Relaxed surfaces of Bi2O2Te (I4/mmm)

Miller indices refer to the conventional cell with roughly a = 4.0 Å, c = 12.7 Å. A slab's termination, or an adsorbate's site, needn't be the most stable one. Unless it was free, the lattice is the bulk crystal's, which may come from another functional.

A (112) slab (16 Bi, 16 O and 8 Te atoms), relaxed in r2SCAN+rVV10 with the first 12 atoms held:
40
Lattice="5.6208 0 0 0 6.9348 0 0 0 34.0215" pbc="T T F"
Bi 0 5.296 13.945
Bi 2.81 0.601 14.938
Te 0 2.379 15.726
O 1.405 5.847 15.726
O 4.216 5.847 15.726
Bi 2.81 4.157 16.514
Bi 0 6.397 17.507
Te 2.81 1.24 18.295
O 1.405 4.708 18.295
O 4.216 4.708 18.295
Bi 0 3.019 19.084
Bi 2.81 5.258 20.076
Bi 0 4.063 7.649
Te 2.81 5.744 7.924
O 1.328 2.386 8.127
O 4.293 2.386 8.127
Bi 0 0.752 8.831
Bi 2.81 2.916 9.66
Te 0 4.65 10.547
O 1.38 1.16 10.589
O 4.24 1.16 10.589
Bi 2.81 6.449 11.294
Bi 0 1.698 12.377
O 1.398 0.038 13.147
O 4.222 0.038 13.147
Te 2.81 3.543 13.161
Te 0 0.076 20.86
O 1.412 3.581 20.875
O 4.209 3.581 20.875
Bi 2.81 1.922 21.644
Bi 0 4.105 22.728
O 1.43 2.459 23.433
O 4.191 2.459 23.433
Te 2.81 5.904 23.475
Bi 0 0.703 24.362
Bi 2.81 2.867 25.191
O 1.483 1.234 25.894
O 4.138 1.234 25.894
Te 0 4.81 26.097
Bi 2.81 6.492 26.373

A (116) slab (20 Bi, 20 O and 10 Te atoms), relaxed in r2SCAN+rVV10 with the first 20 atoms held:
50
Lattice="5.6208 0 0 0 10.5489 0 0 0 29.93" pbc="T T F"
Bi 2.81 8.79 12.297
O 1.405 0.1 12.431
O 4.216 0.1 12.431
Te 2.81 5.374 12.431
Bi 2.81 1.959 12.566
Bi 0 6.543 13.986
Te 0 3.128 14.12
O 1.405 8.403 14.12
O 4.216 8.403 14.12
Bi 0 10.262 14.255
Bi 2.81 4.297 15.675
Te 2.81 0.882 15.81
O 1.405 6.156 15.81
O 4.216 6.156 15.81
Bi 2.81 8.015 15.944
Bi 0 2.051 17.364
O 1.405 3.91 17.499
O 4.216 3.91 17.499
Te 0 9.185 17.499
Bi 0 5.769 17.633
Bi 0 4.98 7.305
Te 0 1.642 7.376
O 1.353 6.787 7.478
O 4.267 6.787 7.478
Bi 0 8.453 7.837
Bi 2.81 2.371 8.802
O 1.382 4.562 8.96
O 4.239 4.562 8.96
Te 2.81 9.875 9.034
Bi 2.81 6.349 9.099
Bi 0 0.504 10.584
O 1.415 2.307 10.73
O 4.206 2.307 10.73
Te 0 7.642 10.717
Bi 0 4.129 10.781
Bi 2.81 10.43 19.149
O 1.396 1.703 19.2
O 4.225 1.703 19.2
Te 2.81 6.917 19.213
Bi 2.81 3.506 19.346
Bi 0 8.21 20.831
Te 0 4.684 20.896
O 1.429 9.996 20.97
O 4.192 9.996 20.97
Bi 0 1.639 21.128
Bi 2.81 6.106 22.093
O 1.457 7.772 22.452
O 4.164 7.772 22.452
Te 2.81 2.368 22.554
Bi 2.81 9.578 22.625
